Relaxed structures: R-3m Ti8C5(0001) on P21/c La2Si2O7(001)

3 cells of Ti8C5(0001) on 2 of La2Si2O7(001), with [01-10] along [110]; the film is strained by +2.4% and −4.7% in the plane and +0.5% along its normal. The learned potential PET-MAD placed the film on the substrate, for up to three pairs of terminations. DFT then relaxed up to 6 Å on each side of the interface, with the rest of the substrate held and the rest of the film rigid, and the same atoms of each slab alone.

The interface (45 C, 24 La, 84 O, 24 Si and 72 Ti atoms), relaxed in r2SCAN+rVV10:
249
Lattice="5.4243 8.7458 0 -5.4243 8.7458 0 0 0 48" pbc="T T F"
O -1.926 3.251 7.096
O -1.926 11.997 7.096
La -3.741 10.898 7.634
La 1.684 10.898 7.634
O 0.544 3.92 7.72
O 0.544 12.666 7.72
Si -1.016 4.219 8.039
Si -1.016 12.964 8.039
O -1.374 5.777 8.074
O -1.374 14.523 8.074
O -4.178 6.981 9.245
O 1.246 6.981 9.245
O 0.098 1.232 9.308
La -1.108 7.543 9.331
La 4.316 7.543 9.331
O 0.098 9.978 9.308
O -2.484 9.982 9.542
O 2.94 9.982 9.542
O -1.272 3.617 9.583
O -1.272 12.363 9.583
Si -1.139 2.062 10.008
Si -1.139 10.808 10.008
Si -3.954 6.635 10.787
Si 1.471 6.635 10.787
O 1.414 5.079 11.258
O -2.571 7.35 11.291
O 2.853 7.35 11.291
O 1.414 13.825 11.258
O 0.222 7.448 11.513
O 0.222 16.194 11.513
O -0.895 1.913 11.594
La -3.961 9.674 11.556
La 1.464 9.674 11.556
O -0.895 10.659 11.594
Si 1.575 4.435 12.749
O -3.46 11.619 12.685
O 1.965 11.619 12.685
Si 1.575 13.18 12.749
La -1.223 7.076 13.436
La 4.201 7.076 13.436
O 0.219 4.668 13.63
O -2.616 5.109 13.563
O 2.808 5.109 13.563
O 0.219 13.414 13.63
O -2.697 9.041 13.726
O 2.728 9.041 13.726
O 0.138 0.736 13.793
O 0.138 9.482 13.793
La -1.255 2.703 13.92
La -1.255 11.449 13.92
Si -4.053 8.808 14.607
Si 1.371 8.808 14.607
O -4.443 7.246 14.671
O 0.981 7.246 14.671
O -1.645 6.428 15.735
O 3.78 6.428 15.735
La 1.495 5.317 15.791
La 1.495 14.063 15.791
O -2.654 11.843 15.926
O 2.77 11.843 15.926
O -3.883 9.431 16.1
O 1.542 9.431 16.1
O 0.181 3.019 16.183
O 0.181 11.764 16.183
Si -3.879 10.971 16.607
Si 1.545 10.971 16.607
Si -1.358 6.52 17.318
Si -1.358 15.266 17.318
O 0.006 5.727 17.742
O 0.006 14.473 17.742
O -1.354 8.061 17.824
O 4.07 8.061 17.824
O -2.583 5.648 17.998
O 2.841 5.648 17.998
La -1.307 3.428 18.134
La -1.307 12.174 18.134
O -3.592 11.064 18.189
O 1.832 11.064 18.189
O -0.794 1.5 19.254
Si -1.184 8.684 19.318
Si 4.24 8.684 19.318
O -0.794 10.246 19.254
La 1.442 6.043 20.005
La 1.442 14.788 20.005
O 0.049 8.01 20.132
O 0.049 16.756 20.132
O -2.54 8.451 20.198
O 2.884 8.451 20.198
O -0.031 4.078 20.295
O -0.031 12.824 20.295
O -2.621 12.383 20.361
O 2.803 12.383 20.361
La -4.014 10.415 20.488
La 1.41 10.415 20.488
Si -1.389 4.317 21.182
O -1.761 5.893 21.188
O 3.652 5.894 21.214
Si -1.394 13.073 21.181
O -0.122 1.399 22.329
La -1.155 7.838 22.276
La 4.218 7.916 22.273
O 1.053 6.528 22.354
O 0.883 15.075 22.413
O -0.065 10.089 22.5
O -1.277 3.745 22.7
O -2.716 10.087 22.698
O -1.318 12.432 22.69
O 2.77 10.106 22.908
Si -1.359 10.867 23.15
Si -1.277 2.189 23.206
Si -4.1 6.682 23.9
Si 1.434 6.67 23.899
O -2.542 7.072 24.103
O 2.875 7.329 24.231
O -4.971 8.042 24.268
O 0.276 7.686 24.476
O -0.776 2.05 24.744
O 1.375 5.232 24.738
O -1.266 10.663 24.758
La -4.056 10.26 24.95
La 1.125 10.193 24.979
O 2.121 12.209 24.966
O 0.877 14.445 25.164
La -1.311 7.074 26.032
La 4.469 7.368 26.006
Si 1.535 13.173 26.097
Si 1.581 4.963 26.324
O 1.534 3.4 26.744
O 2.953 5.585 26.978
O -2.642 5.122 27.081
O 0.36 5.747 27.108
C 0.546 12.238 27.32
C 0.574 9.005 27.417
C -4.822 9.196 27.427
O 0.385 15.11 27.663
Ti -0.289 10.707 28.484
Ti -0.399 1.823 28.636
Ti -0.506 4.895 28.747
Ti -3.296 6.34 28.709
Ti -3.237 9.2 28.706
Ti 2.18 9.175 28.662
Ti -3.153 12.108 28.667
Ti 2.198 12.202 28.66
Ti -0.386 13.613 28.668
Ti 2.343 6.362 28.778
Ti -0.421 7.899 28.798
Ti -0.347 16.549 28.86
C -1.347 3.4 29.788
C 1.363 4.855 29.78
C -4.084 10.691 29.844
C 1.354 10.703 29.82
C -1.357 12.121 29.779
C -1.359 6.308 29.854
C 1.358 7.776 29.938
C -1.326 9.253 29.92
C 4.077 9.271 29.91
C 1.333 13.603 29.885
C -4.069 7.808 29.987
C -1.352 15.066 29.955
Ti -2.314 4.872 31.044
Ti 0.449 6.289 31.029
Ti -2.302 10.715 31.029
Ti 3.109 10.698 31.017
Ti 0.39 12.123 31.006
Ti -2.294 13.555 31.039
Ti 0.504 3.413 31.054
Ti -2.286 7.755 31.097
Ti 3.147 7.83 31.109
Ti -4.986 9.294 31.116
Ti 0.523 9.275 31.118
Ti 0.513 15.05 31.164
C -3.136 12.15 32.349
C -3.115 6.309 32.37
C 2.297 9.267 32.364
Ti -1.355 6.327 33.64
Ti 4.069 9.242 33.64
Ti -1.355 12.157 33.64
Ti -1.281 3.409 33.688
Ti 1.447 4.845 33.668
Ti -3.978 7.76 33.668
Ti 1.455 7.804 33.667
Ti -1.281 9.24 33.688
Ti -3.969 10.719 33.667
Ti 1.447 10.676 33.668
Ti 1.455 13.634 33.667
Ti -1.281 15.07 33.688
C 0.508 3.409 34.85
C -2.204 4.866 34.849
C 3.22 7.781 34.849
C 0.508 9.24 34.85
C -2.204 10.697 34.849
C 0.509 15.07 34.85
C 0.509 6.325 34.852
C -2.204 7.781 34.851
C -4.916 9.24 34.852
C 3.22 10.696 34.851
C 0.509 12.156 34.852
C -2.204 13.611 34.851
Ti -0.434 1.977 36.033
Ti -0.44 4.847 36.032
Ti -3.129 6.323 36.012
Ti -0.435 7.808 36.033
Ti 2.296 9.239 36.012
Ti -0.44 10.678 36.032
Ti -3.128 12.154 36.012
Ti -0.435 13.638 36.033
Ti -0.44 16.508 36.032
Ti 2.372 6.32 36.057
Ti -3.053 9.235 36.057
Ti 2.372 12.15 36.057
C -1.279 3.409 37.328
C -1.279 9.24 37.328
C -1.279 15.07 37.328
Ti 0.471 3.41 38.593
Ti -2.126 4.839 38.618
Ti -2.125 7.812 38.618
Ti 3.298 7.755 38.618
Ti 0.471 9.24 38.593
Ti -2.126 10.67 38.618
Ti 3.3 10.728 38.618
Ti -2.125 13.643 38.618
Ti 0.471 15.071 38.593
Ti 0.557 6.325 38.673
Ti -4.868 9.241 38.673
Ti 0.557 12.156 38.673
C -0.357 1.947 39.84
C -0.357 4.87 39.841
C -3.09 6.324 39.787
C 2.355 6.324 39.823
C -0.357 7.777 39.84
C -3.069 9.239 39.823
C 2.334 9.24 39.787
C -0.357 10.7 39.841
C -3.09 12.155 39.787
C 2.355 12.154 39.823
C -0.357 13.608 39.84
C -0.357 16.531 39.841
Ti 1.453 4.848 40.944
Ti -1.306 6.324 40.947
Ti -3.971 7.763 40.944
Ti 1.454 7.8 40.944
Ti 4.118 9.239 40.947
Ti -3.971 10.715 40.944
Ti 1.453 10.678 40.944
Ti -1.306 12.155 40.947
Ti 1.454 13.63 40.944
Ti -1.278 3.409 40.986
Ti -1.278 9.239 40.986
Ti -1.278 15.07 40.986

The strained slab of R-3m Ti8C5(0001) alone (45 C and 72 Ti atoms), relaxed in r2SCAN+rVV10:
117
Lattice="5.4243 8.7458 0 -5.4243 8.7458 0 0 0 26.88" pbc="T T F"
C 0.67 6.401 6.759
C -4.754 9.316 6.759
C 0.67 12.232 6.759
Ti -0.233 1.986 7.868
Ti -0.233 4.986 7.868
Ti -3.027 6.402 7.881
Ti 2.342 6.401 7.873
Ti -0.233 7.817 7.868
Ti -3.083 9.317 7.873
Ti 2.398 9.317 7.881
Ti -0.233 10.816 7.868
Ti -3.027 12.232 7.881
Ti 2.342 12.232 7.873
Ti -0.234 13.647 7.868
Ti -0.233 16.647 7.868
C -1.193 3.486 9.016
C -1.204 6.401 9.026
C -1.193 9.317 9.016
C 4.221 9.317 9.026
C -1.204 12.232 9.026
C -1.193 15.147 9.016
C 1.52 4.94 9.059
C -3.904 7.855 9.059
C 1.52 7.863 9.059
C -3.904 10.778 9.059
C 1.52 10.77 9.059
C 1.52 13.693 9.059
Ti -2.124 4.958 10.225
Ti 0.592 6.402 10.249
Ti -2.125 7.846 10.226
Ti 3.3 7.873 10.225
Ti -4.832 9.317 10.249
Ti -2.124 10.788 10.225
Ti 3.299 10.761 10.226
Ti 0.592 12.232 10.249
Ti -2.125 13.676 10.226
Ti 0.667 3.486 10.26
Ti 0.667 9.316 10.26
Ti 0.667 15.147 10.26
C -2.974 6.402 11.529
C 2.45 9.317 11.529
C -2.974 12.232 11.529
Ti 1.607 4.921 12.835
Ti -1.196 6.403 12.808
Ti -3.818 7.836 12.835
Ti 1.615 7.879 12.835
Ti 4.229 9.318 12.808
Ti -3.81 10.795 12.835
Ti 1.607 10.752 12.835
Ti -1.196 12.233 12.808
Ti 1.615 13.71 12.835
Ti -1.121 3.485 12.855
Ti -1.121 9.315 12.855
Ti -1.121 15.146 12.855
C 0.668 3.485 14.018
C -2.044 4.942 14.017
C 0.668 6.401 14.019
C -2.045 7.857 14.018
C 3.38 7.857 14.017
C -4.756 9.316 14.019
C 0.668 9.316 14.018
C -2.044 10.772 14.017
C 3.38 10.772 14.018
C 0.668 12.231 14.019
C -2.044 13.687 14.018
C 0.668 15.146 14.018
Ti -0.275 2.053 15.201
Ti -0.28 4.923 15.2
Ti -2.969 6.399 15.18
Ti 2.531 6.396 15.225
Ti -0.275 7.883 15.201
Ti -2.893 9.311 15.225
Ti 2.455 9.314 15.18
Ti -0.28 10.754 15.2
Ti -2.969 12.23 15.18
Ti 2.531 12.226 15.225
Ti -0.275 13.714 15.201
Ti -0.28 16.584 15.2
C -1.119 3.485 16.495
C -1.119 9.316 16.495
C -1.119 15.146 16.495
Ti 0.63 3.486 17.761
Ti -1.966 4.915 17.786
Ti 0.717 6.401 17.841
Ti 3.458 7.83 17.786
Ti -1.965 7.888 17.786
Ti -4.708 9.316 17.841
Ti 0.63 9.316 17.761
Ti -1.966 10.746 17.786
Ti 3.459 10.804 17.786
Ti 0.717 12.232 17.841
Ti -1.965 13.719 17.786
Ti 0.63 15.147 17.761
C -0.197 2.023 19.008
C -0.197 4.946 19.009
C -2.93 6.4 18.955
C 2.515 6.4 18.991
C -0.197 7.853 19.008
C -2.909 9.315 18.991
C 2.494 9.316 18.955
C -0.197 10.776 19.009
C -2.93 12.231 18.955
C 2.515 12.23 18.991
C -0.197 13.684 19.008
C -0.197 16.607 19.009
Ti 1.613 4.924 20.112
Ti -1.146 6.4 20.115
Ti -3.811 7.839 20.112
Ti 1.614 7.876 20.112
Ti 4.278 9.315 20.115
Ti -3.811 10.791 20.112
Ti 1.613 10.754 20.112
Ti -1.146 12.23 20.115
Ti 1.614 13.706 20.112
Ti -1.118 3.485 20.153
Ti -1.118 9.315 20.153
Ti -1.118 15.146 20.153

The interface (45 C, 24 La, 84 O, 24 Si and 72 Ti atoms), relaxed in r2SCAN+rVV10:
249
Lattice="5.4243 8.7458 0 -5.4243 8.7458 0 0 0 48" pbc="T T F"
O -0.005 4.089 6.964
O -0.005 12.835 6.964
O -2.684 12.591 7.133
O 2.74 12.591 7.133
La 1.495 5.597 7.213
La 1.495 14.343 7.213
Si -1.318 4.247 7.862
Si -1.318 12.992 7.862
O -1.51 5.895 8.098
O -1.51 14.64 8.098
O -1.134 3.49 9.295
O 1.218 6.728 9.261
O -1.134 12.236 9.295
O 1.218 15.474 9.261
O 0.071 1.001 9.55
La -1.241 7.782 9.496
La 4.183 7.782 9.496
O 0.071 9.747 9.55
O -2.416 9.898 9.884
O 3.008 9.898 9.884
Si -1.078 2.062 10.068
Si -1.078 10.808 10.068
Si -4.023 6.577 10.867
Si 1.401 6.577 10.867
O 1.389 5.036 11.339
O 1.389 13.782 11.339
O -2.671 7.328 11.357
O 2.753 7.328 11.357
O 0.139 7.409 11.502
O 0.139 16.154 11.502
O -0.738 2.287 11.644
La -4.012 9.739 11.61
La 1.412 9.739 11.61
O -0.738 11.032 11.644
Si 1.575 4.435 12.844
O -3.46 11.619 12.781
O 1.965 11.619 12.781
Si 1.575 13.18 12.844
La -1.223 7.076 13.531
La 4.201 7.076 13.531
O 0.219 4.668 13.725
O -2.616 5.109 13.659
O 2.808 5.109 13.659
O 0.219 13.414 13.725
O -2.697 9.041 13.822
O 2.728 9.041 13.822
O 0.138 0.736 13.888
O 0.138 9.482 13.888
La -1.255 2.703 14.015
La -1.255 11.449 14.015
Si -4.053 8.808 14.702
Si 1.371 8.808 14.702
O -4.443 7.246 14.766
O 0.981 7.246 14.766
O -1.645 6.428 15.83
O 3.78 6.428 15.83
La 1.495 5.317 15.886
La 1.495 14.063 15.886
O -2.654 11.843 16.021
O 2.77 11.843 16.021
O -3.883 9.431 16.196
O 1.542 9.431 16.196
O 0.181 3.019 16.278
O 0.181 11.764 16.278
Si -3.879 10.971 16.702
Si 1.545 10.971 16.702
Si -1.358 6.52 17.413
Si -1.358 15.266 17.413
O 0.006 5.727 17.837
O 0.006 14.473 17.837
O -1.354 8.061 17.919
O 4.07 8.061 17.919
O -2.583 5.648 18.094
O 2.841 5.648 18.094
La -1.307 3.428 18.229
La -1.307 12.174 18.229
O -3.592 11.064 18.285
O 1.832 11.064 18.285
O -0.794 1.5 19.349
O -0.794 10.246 19.349
Si -1.184 8.684 19.413
Si 4.24 8.684 19.413
La 1.442 6.043 20.1
La 1.442 14.788 20.1
O 0.049 8.01 20.227
O 0.049 16.756 20.227
O -2.54 8.451 20.293
O 2.884 8.451 20.293
O -0.031 4.078 20.39
O -0.031 12.824 20.39
O -2.621 12.383 20.456
O 2.803 12.383 20.456
La -4.014 10.415 20.584
La 1.41 10.415 20.584
O 3.631 5.933 21.161
Si -1.405 13.124 21.214
Si -1.383 4.307 21.302
O -1.801 5.862 21.416
O -0.177 1.225 22.18
La 4.22 7.806 22.396
O 0.882 15.031 22.376
O 0.81 6.213 22.501
La -1.179 7.889 22.47
O -0.077 10.26 22.601
O -1.224 3.606 22.807
O -1.376 12.645 22.795
O 2.803 10.009 23.053
O -2.637 10.186 23.112
Si -1.178 2.001 23.169
Si -1.305 11.061 23.32
Si 1.335 15.335 23.873
Si 1.317 6.622 23.954
O 2.916 6.694 24.124
O -2.724 7.361 24.162
O 0.493 7.943 24.369
O 0.076 16.176 24.483
O -0.512 1.754 24.639
O 1.263 13.969 24.795
O -0.884 11.377 24.873
La 1.182 10.081 25.091
O 0.999 5.535 25.236
La -1.141 13.821 25.24
La -3.973 9.176 25.521
O 2.505 11.985 25.549
La -0.622 3.554 25.98
Si 1.889 13.337 26.181
Si 1.419 5.981 26.756
O -2.298 5.277 26.988
O 3.015 5.928 27.123
O 0.568 13.272 27.163
C 0.912 1.891 27.502
O 0.858 7.319 27.457
C -4.496 7.554 27.517
O 0.777 4.752 27.619
C 1.004 10.333 27.597
Ti 0.052 0.252 28.687
Ti -2.877 7.524 28.743
Ti 0.02 8.98 28.733
Ti -2.86 10.467 28.75
Ti 0.019 11.818 28.679
Ti 0.044 14.866 28.708
Ti 2.616 7.5 28.832
Ti 2.601 10.428 28.805
Ti 0.01 3.079 28.938
Ti -2.664 4.572 28.888
Ti 2.664 4.575 28.89
Ti -0.052 6.061 29.016
C -3.672 6.05 29.924
C 4.479 7.509 29.894
C -0.941 10.416 29.906
C -0.934 13.336 29.906
C 1.772 6.048 30.014
C -0.967 7.523 30
C -3.675 8.97 29.962
C 1.742 8.971 29.989
C 1.744 11.869 29.966
C -0.928 1.672 30.057
C 1.77 3.14 30.052
C -0.949 4.594 30.077
Ti -4.614 7.508 31.126
Ti 3.538 8.924 31.133
Ti -1.894 9.01 31.114
Ti 0.818 10.42 31.149
Ti -1.843 11.849 31.147
Ti 0.939 1.651 31.239
Ti -1.911 3.139 31.22
Ti 0.857 4.6 31.229
Ti -1.94 6.063 31.197
Ti 3.574 6.074 31.154
Ti 0.927 7.528 31.244
Ti 0.895 13.336 31.156
C -2.755 4.597 32.47
C 2.718 7.502 32.468
C -2.701 10.422 32.462
Ti -0.949 4.592 33.746
Ti 4.476 7.507 33.746
Ti -0.949 10.423 33.746
Ti -0.874 1.674 33.794
Ti 1.853 3.11 33.774
Ti -3.571 6.026 33.774
Ti 1.862 6.069 33.773
Ti -0.874 7.505 33.794
Ti 1.853 8.941 33.774
Ti -3.563 8.984 33.773
Ti 1.862 11.899 33.773
Ti -0.874 13.335 33.794
C 0.915 1.675 34.956
C -1.798 3.131 34.956
C 0.915 4.59 34.958
C -1.798 6.046 34.957
C 3.627 6.046 34.956
C -4.509 7.506 34.958
C 0.915 7.505 34.956
C -1.798 8.962 34.956
C 3.627 8.961 34.957
C 0.915 10.421 34.958
C -1.798 11.877 34.957
C 0.915 13.336 34.956
Ti -0.028 0.242 36.139
Ti -0.033 3.112 36.138
Ti -2.722 4.589 36.118
Ti -0.028 6.073 36.139
Ti 2.702 7.504 36.118
Ti -0.033 8.943 36.138
Ti -2.722 10.419 36.118
Ti -0.028 11.903 36.139
Ti -0.033 14.773 36.138
Ti 2.778 4.585 36.164
Ti -2.646 7.5 36.164
Ti 2.778 10.415 36.164
C -0.873 1.675 37.434
C -0.873 7.505 37.434
C -0.873 13.335 37.434
Ti 0.877 1.675 38.699
Ti -1.719 3.105 38.724
Ti 3.705 6.02 38.724
Ti -1.718 6.078 38.724
Ti 0.877 7.506 38.699
Ti -1.719 8.935 38.724
Ti 3.706 8.993 38.724
Ti -1.718 11.908 38.724
Ti 0.877 13.336 38.699
Ti 0.963 4.591 38.78
Ti -4.461 7.506 38.78
Ti 0.963 10.421 38.78
C 0.05 0.212 39.947
C 0.05 3.135 39.947
C -2.683 4.59 39.893
C 2.762 4.589 39.929
C 0.05 6.043 39.947
C -2.662 7.504 39.929
C 2.741 7.505 39.893
C 0.05 8.966 39.947
C -2.683 10.42 39.893
C 2.762 10.42 39.929
C 0.05 11.873 39.947
C 0.05 14.796 39.947
Ti -0.871 1.674 41.092
Ti 1.86 3.113 41.051
Ti -0.9 4.589 41.054
Ti -3.564 6.028 41.051
Ti 1.86 6.065 41.05
Ti -0.871 7.505 41.092
Ti 4.525 7.505 41.054
Ti 1.86 8.944 41.051
Ti -3.564 8.981 41.05
Ti -0.9 10.42 41.054
Ti 1.86 11.896 41.05
Ti -0.871 13.335 41.092

The interface (45 C, 24 La, 84 O, 24 Si and 72 Ti atoms), relaxed in r2SCAN+rVV10:
249
Lattice="5.4243 8.7458 0 -5.4243 8.7458 0 0 0 48" pbc="T T F"
O -1.926 3.251 6.585
O -1.926 11.997 6.585
La -3.741 10.898 7.123
La 1.684 10.898 7.123
O 0.544 3.92 7.208
O 0.544 12.666 7.208
Si -1.016 4.219 7.528
Si -1.016 12.964 7.528
O -1.374 5.777 7.563
O -1.374 14.523 7.563
O -4.178 6.981 8.733
O 1.246 6.981 8.733
O 0.098 1.232 8.796
La -1.108 7.543 8.82
La 4.316 7.543 8.82
O 0.098 9.978 8.796
O -2.484 9.982 9.03
O 2.94 9.982 9.03
O -1.272 3.617 9.072
O -1.272 12.363 9.072
Si -1.139 2.062 9.497
Si -1.139 10.808 9.497
Si -3.954 6.635 10.276
Si 1.471 6.635 10.276
O 1.414 5.079 10.747
O 1.414 13.825 10.747
O -2.571 7.35 10.78
O 2.853 7.35 10.78
O 0.222 7.448 11.001
La -3.961 9.674 11.045
La 1.464 9.674 11.045
O 0.222 16.194 11.001
O -0.895 1.913 11.083
O -0.895 10.659 11.083
Si 1.575 4.435 12.238
O -3.46 11.619 12.174
O 1.965 11.619 12.174
Si 1.575 13.18 12.238
La -1.223 7.076 12.925
La 4.201 7.076 12.925
O 0.219 4.668 13.118
O -2.616 5.109 13.052
O 2.808 5.109 13.052
O 0.219 13.414 13.118
O -2.697 9.041 13.215
O 2.728 9.041 13.215
O 0.138 0.736 13.281
O 0.138 9.482 13.281
La -1.255 2.703 13.409
La -1.255 11.449 13.409
Si -4.053 8.808 14.095
Si 1.371 8.808 14.095
O -4.443 7.246 14.159
O 0.981 7.246 14.159
O -1.645 6.428 15.224
O 3.78 6.428 15.224
La 1.495 5.317 15.279
La 1.495 14.063 15.279
O -2.654 11.843 15.415
O 2.77 11.843 15.415
O -3.883 9.431 15.589
O 1.542 9.431 15.589
O 0.181 3.019 15.671
O 0.181 11.764 15.671
Si -3.879 10.971 16.095
Si 1.545 10.971 16.095
Si -1.358 6.52 16.807
Si -1.358 15.266 16.807
O 0.006 5.727 17.231
O 0.006 14.473 17.231
O -1.354 8.061 17.313
O 4.07 8.061 17.313
O -2.583 5.648 17.487
O 2.841 5.648 17.487
La -1.307 3.428 17.622
La -1.307 12.174 17.622
O -3.592 11.064 17.678
O 1.832 11.064 17.678
O -0.794 1.5 18.742
O -0.794 10.246 18.742
Si -1.184 8.684 18.806
Si 4.24 8.684 18.806
La 1.442 6.043 19.493
La 1.442 14.788 19.493
O 0.049 8.01 19.62
O 0.049 16.756 19.62
O -2.54 8.451 19.687
O 2.884 8.451 19.687
O -0.031 4.078 19.784
O -2.621 12.383 19.85
O 2.803 12.383 19.85
O -0.031 12.824 19.784
La -4.014 10.415 19.977
La 1.41 10.415 19.977
Si -1.388 4.314 20.677
O -1.812 5.875 20.738
O 3.611 5.875 20.736
Si -1.388 13.06 20.676
O 0.862 6.326 21.846
La -1.211 7.862 21.813
La 4.207 7.864 21.811
O 0.856 15.071 21.844
O 0.02 1.277 21.865
O 0.018 10.023 21.86
O -1.228 3.676 22.169
O -1.228 12.422 22.169
O -2.423 10.068 22.706
O 3 10.066 22.706
Si -1.023 2.171 22.783
Si -1.021 10.918 22.781
Si 1.25 6.492 23.381
Si 1.246 15.243 23.377
O -2.758 7.221 23.633
O 2.668 7.221 23.639
O 0.137 7.559 23.971
O 0.138 16.318 23.963
O -0.375 2.256 24.248
O -0.37 11.006 24.244
O 1.153 5.088 24.296
O 1.129 13.846 24.3
La -3.974 9.709 24.6
La 1.449 9.707 24.613
La -1.351 6.365 25.367
La -1.339 15.112 25.362
Si 1.22 4.373 25.783
Si 1.206 13.114 25.779
O -3.589 11.656 26.124
O 1.843 11.663 26.109
O -0.274 4.421 26.464
O -0.287 13.153 26.462
O -3.27 5.411 26.663
O 2.179 5.405 26.659
Ti 0.328 2.604 27.97
Ti 3.032 9.818 28.045
Ti -2.389 9.851 28.041
Ti 0.308 11.343 27.994
Ti -2.394 4.127 28.096
Ti 2.957 7.001 28.149
Ti -5.198 8.426 28.077
Ti 0.238 8.427 28.057
Ti -2.391 12.855 28.098
Ti 0.299 14.319 28.145
Ti 0.271 5.574 28.167
Ti -2.47 6.98 28.151
C -1.483 2.592 29.104
C -4.199 9.9 29.125
C 1.224 9.905 29.13
C -1.495 11.34 29.127
C 1.225 4.06 29.161
C -1.525 8.452 29.224
C 1.226 12.796 29.161
C -1.524 14.276 29.239
C -1.54 5.53 29.268
C -4.237 7.02 29.251
C 1.188 7.001 29.25
C 3.888 8.45 29.254
Ti 2.158 11.348 30.296
Ti -0.544 1.195 30.362
Ti -0.551 4.025 30.373
Ti 2.116 5.514 30.397
Ti -0.585 7.021 30.432
Ti -3.32 8.476 30.362
Ti 2.03 8.467 30.431
Ti -0.546 9.9 30.366
Ti -3.354 11.352 30.381
Ti -0.547 12.818 30.383
Ti -0.58 15.713 30.435
Ti -3.382 5.518 30.458
C 0.295 2.612 31.682
C 0.273 8.466 31.703
C 0.274 14.261 31.707
Ti -1.494 2.619 32.969
Ti 1.129 4.053 32.997
Ti -1.568 5.532 33.017
Ti -4.296 6.968 32.997
Ti 1.12 7.011 32.996
Ti -1.494 8.45 32.969
Ti 3.856 8.447 33.017
Ti -4.304 9.927 32.996
Ti 1.129 9.883 32.997
Ti -1.568 11.363 33.017
Ti 1.12 12.842 32.996
Ti -1.494 14.28 32.969
C -0.645 1.158 34.178
C -0.645 4.073 34.18
C -3.357 5.532 34.179
C 2.067 5.533 34.181
C -0.645 6.989 34.178
C -3.357 8.448 34.181
C 2.067 8.448 34.179
C -0.645 9.904 34.18
C -3.358 11.363 34.179
C 2.067 11.363 34.181
C -0.645 12.819 34.178
C -0.645 15.734 34.18
Ti 0.28 2.616 35.341
Ti 0.28 8.446 35.341
Ti 0.279 14.277 35.341
Ti -2.415 4.1 35.362
Ti 0.204 5.527 35.387
Ti -2.409 6.97 35.361
Ti 3.01 7.015 35.362
Ti -5.221 8.443 35.387
Ti -2.414 9.93 35.362
Ti 3.015 9.885 35.361
Ti 0.204 11.358 35.387
Ti -2.409 12.801 35.361
C -1.565 5.532 36.661
C 3.859 8.448 36.661
C -1.565 11.363 36.661
Ti -3.344 5.532 37.921
Ti 2.002 5.534 37.944
Ti -3.422 8.449 37.944
Ti 2.08 8.448 37.921
Ti -3.344 11.363 37.921
Ti 2.002 11.364 37.944
Ti -0.718 4.095 37.962
Ti -0.715 6.974 37.963
Ti -0.718 9.925 37.962
Ti 4.709 9.889 37.963
Ti -0.715 12.804 37.963
Ti -0.718 15.756 37.962
C -2.5 4.081 39.125
C -2.5 6.983 39.123
C 2.924 6.996 39.125
C -2.5 9.911 39.125
C 2.925 9.898 39.123
C -2.5 12.813 39.123
C 0.216 2.616 39.185
C 0.199 5.532 39.161
C -5.225 8.447 39.161
C 0.216 8.446 39.185
C 0.199 11.362 39.161
C 0.216 14.277 39.185
Ti 1.177 4.126 40.323
Ti -1.601 5.533 40.275
Ti 1.177 6.936 40.327
Ti -4.247 7.041 40.323
Ti -1.69 8.448 40.328
Ti 3.823 8.448 40.275
Ti -4.247 9.851 40.327
Ti 1.177 9.956 40.323
Ti -1.601 11.363 40.275
Ti 3.734 11.363 40.328
Ti 1.177 12.766 40.327
Ti -1.69 14.278 40.328
C 2.075 5.528 41.471
C -3.349 8.443 41.471
C 2.075 11.358 41.471
